Relaxed structures: P4/mmm CoPt(001) on I41/amd YSi2(103)

5 cells of CoPt(001) on 1 of YSi2(103), with [110] along [010]; the film is strained by +4.6% and −0.5% in the plane and −2.3% along its normal. The learned potential PET-MAD placed the film on the substrate, for up to three pairs of terminations. DFT then relaxed up to 6 Å on each side of the interface, with the rest of the substrate held and the rest of the film rigid, and the same atoms of each slab alone.

The interface (20 Co, 20 Pt, 16 Si and 8 Y atoms), relaxed in r2SCAN+rVV10:
64
Lattice="3.9527 0 0 -1.9764 9.4018 0 0 0 38.4" pbc="T T F"
Si -0.007 4.581 6.663
Si 0 8.677 7.225
Y 1.972 2.514 7.508
Si 0.002 0.244 8.059
Y 1.97 6.438 8.122
Si -0.003 4.231 8.922
Si -0.005 1.964 9.687
Y -0.003 9.13 10.436
Si -0.003 5.987 10.455
Y 1.974 3.791 11.234
Si 1.974 6.949 11.198
Si 0 1.563 11.955
Si 1.976 8.747 12.699
Y 0.008 6.592 13.403
Si 0.001 3.375 13.499
Y 1.977 1.243 14.226
Si 1.975 4.386 14.232
Si 1.983 8.629 15.036
Si 1.977 6.243 15.596
Y 0.005 3.986 16.529
Y 0.002 7.851 16.977
Si 1.994 1.952 17.56
Si 1.981 5.855 17.934
Si -0.007 0.337 18.013
Co 0.029 2.338 18.951
Co 1.994 3.879 19.024
Co 1.967 0.227 19.142
Co 0.006 5.795 19.11
Co 1.975 7.76 19.172
Pt -0.002 0.255 20.89
Pt 1.983 2.132 20.877
Pt 0.006 3.974 20.906
Pt 1.982 5.832 20.864
Pt 0.003 7.734 20.898
Co 1.981 0.229 22.691
Co 0 2.114 22.704
Co 1.987 3.975 22.7
Co 0 5.875 22.703
Co 1.978 7.755 22.686
Pt 0.004 0.227 24.504
Pt 1.98 2.107 24.504
Pt 0.004 3.988 24.504
Pt 1.98 5.868 24.504
Pt 0.004 7.748 24.504
Co 1.98 0.227 26.318
Co 0.004 2.107 26.318
Co 1.98 3.988 26.318
Co 0.004 5.868 26.318
Co 1.98 7.748 26.318
Pt 0.004 0.227 28.131
Pt 1.98 2.107 28.131
Pt 0.004 3.988 28.131
Pt 1.98 5.868 28.131
Pt 0.004 7.748 28.131
Co 1.98 0.227 29.945
Co 0.004 2.107 29.945
Co 1.98 3.988 29.945
Co 0.004 5.868 29.945
Co 1.98 7.748 29.945
Pt 0.004 0.227 31.758
Pt 1.98 2.107 31.758
Pt 0.004 3.988 31.758
Pt 1.98 5.868 31.758
Pt 0.004 7.748 31.758

The slab of I41/amd YSi2(103) alone (16 Si and 8 Y atoms), relaxed in r2SCAN+rVV10:
24
Lattice="3.9527 0 0 -1.9764 9.4018 0 0 0 25.6" pbc="T T F"
Si -0.007 4.581 7.127
Si 0 8.677 7.688
Y 1.972 2.514 7.972
Si 0.002 0.244 8.522
Y 1.97 6.438 8.585
Si -0.003 4.231 9.386
Si -0.005 1.964 10.15
Si -0.003 5.987 10.919
Y -0.003 9.13 10.899
Y 1.974 3.791 11.698
Si 1.974 6.949 11.661
Si 0 1.563 12.418
Si 1.976 8.747 13.163
Si -0.008 3.383 13.925
Y 0.007 6.566 13.896
Y 1.971 1.223 14.698
Si 1.966 4.367 14.716
Si 1.977 8.457 15.465
Si 1.967 6.187 16.192
Y -0.013 3.94 16.98
Si -0.001 0.734 17.136
Y -0.006 7.878 17.591
Si 1.974 1.722 17.952
Si 1.965 5.797 18.437

The strained slab of P4/mmm CoPt(001) alone (20 Co and 20 Pt atoms), relaxed in r2SCAN+rVV10:
40
Lattice="3.9527 0 0 -1.9764 9.4018 0 0 0 25.92" pbc="T T F"
Co 1.976 0.236 6.646
Co 0 2.116 6.646
Co 1.976 3.997 6.646
Co 0 5.877 6.646
Co 1.976 7.757 6.646
Pt 0 0.236 8.415
Pt 1.976 2.116 8.415
Pt 0 3.997 8.415
Pt 1.976 5.877 8.415
Pt 0 7.757 8.415
Co 1.976 0.236 10.233
Co 0 2.116 10.233
Co 1.976 3.997 10.233
Co 0 5.877 10.233
Co 1.976 7.757 10.233
Pt 0 0.236 12.053
Pt 1.976 2.116 12.053
Pt 0 3.997 12.053
Pt 1.976 5.877 12.053
Pt 0 7.757 12.053
Co 1.976 0.236 13.867
Co 0 2.116 13.867
Co 1.976 3.997 13.867
Co 0 5.877 13.867
Co 1.976 7.757 13.867
Pt 0 0.236 15.68
Pt 1.976 2.116 15.68
Pt 0 3.997 15.68
Pt 1.976 5.877 15.68
Pt 0 7.757 15.68
Co 1.976 0.236 17.494
Co 0 2.116 17.494
Co 1.976 3.997 17.494
Co 0 5.877 17.494
Co 1.976 7.757 17.494
Pt 0 0.236 19.307
Pt 1.976 2.116 19.307
Pt 0 3.997 19.307
Pt 1.976 5.877 19.307
Pt 0 7.757 19.307

The interface (20 Co, 20 Pt, 16 Si and 8 Y atoms), relaxed in r2SCAN+rVV10:
64
Lattice="3.9527 0 0 -1.9764 9.4018 0 0 0 38.4" pbc="T T F"
Si -0.007 4.581 6.565
Si 0 8.677 7.127
Y 1.972 2.514 7.41
Si 0.002 0.244 7.961
Y 1.97 6.438 8.024
Si -0.003 4.231 8.825
Si -0.005 1.964 9.589
Y -0.003 9.13 10.338
Si -0.003 5.987 10.357
Y 1.974 3.791 11.136
Si 1.974 6.949 11.1
Si 0 1.563 11.857
Si 1.976 8.747 12.601
Si 0 3.419 13.346
Y 0.011 6.575 13.329
Y 1.972 1.269 14.148
Si 1.97 4.337 14.171
Si 1.98 8.517 14.892
Si 1.983 6.229 15.555
Y -0.002 3.944 16.419
Si -0.007 0.912 16.458
Y -0.001 8.006 16.981
Si 1.969 1.771 17.61
Si 1.975 5.847 17.84
Pt 1.972 3.791 18.971
Pt -0.006 1.943 19.093
Pt -0.003 5.729 19.146
Pt 1.972 7.697 19.296
Pt 1.972 0.114 19.4
Co 1.964 2.099 21.04
Co -0.004 3.839 20.974
Co 1.976 5.689 21.006
Co -0.002 0.152 21.073
Co -0.006 7.581 21.064
Pt 1.972 0.122 22.844
Pt -0.005 2.005 22.848
Pt -0.004 5.738 22.818
Pt 1.971 7.625 22.837
Pt 1.974 3.882 22.853
Co -0.003 0.113 24.663
Co 1.973 1.994 24.663
Co -0.003 3.874 24.663
Co 1.973 5.754 24.663
Co -0.003 7.635 24.663
Pt 1.973 0.113 26.477
Pt -0.003 1.994 26.477
Pt 1.973 3.874 26.477
Pt -0.003 5.754 26.477
Pt 1.973 7.635 26.477
Co -0.003 0.113 28.29
Co 1.973 1.994 28.29
Co -0.003 3.874 28.29
Co 1.973 5.754 28.29
Co -0.003 7.635 28.29
Pt 1.973 0.113 30.103
Pt -0.003 1.994 30.103
Pt 1.973 3.874 30.103
Pt -0.003 5.754 30.103
Pt 1.973 7.635 30.103
Co -0.003 0.113 31.917
Co 1.973 1.994 31.917
Co -0.003 3.874 31.917
Co 1.973 5.754 31.917
Co -0.003 7.635 31.917

The strained slab of P4/mmm CoPt(001) alone (20 Co and 20 Pt atoms), relaxed in r2SCAN+rVV10:
40
Lattice="3.9527 0 0 -1.9764 9.4018 0 0 0 25.92" pbc="T T F"
Pt 1.974 0.12 6.665
Pt -0.002 2.001 6.665
Pt 1.974 3.881 6.665
Pt -0.002 5.761 6.665
Pt 1.974 7.642 6.665
Co -0.003 0.12 8.384
Co 1.974 2.001 8.384
Co -0.003 3.881 8.384
Co 1.974 5.761 8.384
Co -0.003 7.642 8.384
Pt 1.974 0.12 10.254
Pt -0.002 2.001 10.254
Pt 1.974 3.881 10.254
Pt -0.002 5.761 10.254
Pt 1.974 7.642 10.254
Co -0.003 0.12 12.053
Co 1.974 2.001 12.053
Co -0.002 3.881 12.053
Co 1.974 5.761 12.053
Co -0.003 7.642 12.053
Pt 1.974 0.12 13.867
Pt -0.003 2.001 13.867
Pt 1.974 3.881 13.867
Pt -0.002 5.761 13.867
Pt 1.974 7.642 13.867
Co -0.003 0.12 15.68
Co 1.974 2.001 15.68
Co -0.002 3.881 15.68
Co 1.974 5.761 15.68
Co -0.003 7.642 15.68
Pt 1.974 0.12 17.494
Pt -0.003 2.001 17.494
Pt 1.974 3.881 17.494
Pt -0.002 5.761 17.494
Pt 1.974 7.642 17.494
Co -0.003 0.12 19.307
Co 1.974 2.001 19.307
Co -0.002 3.881 19.307
Co 1.974 5.761 19.307
Co -0.003 7.642 19.307
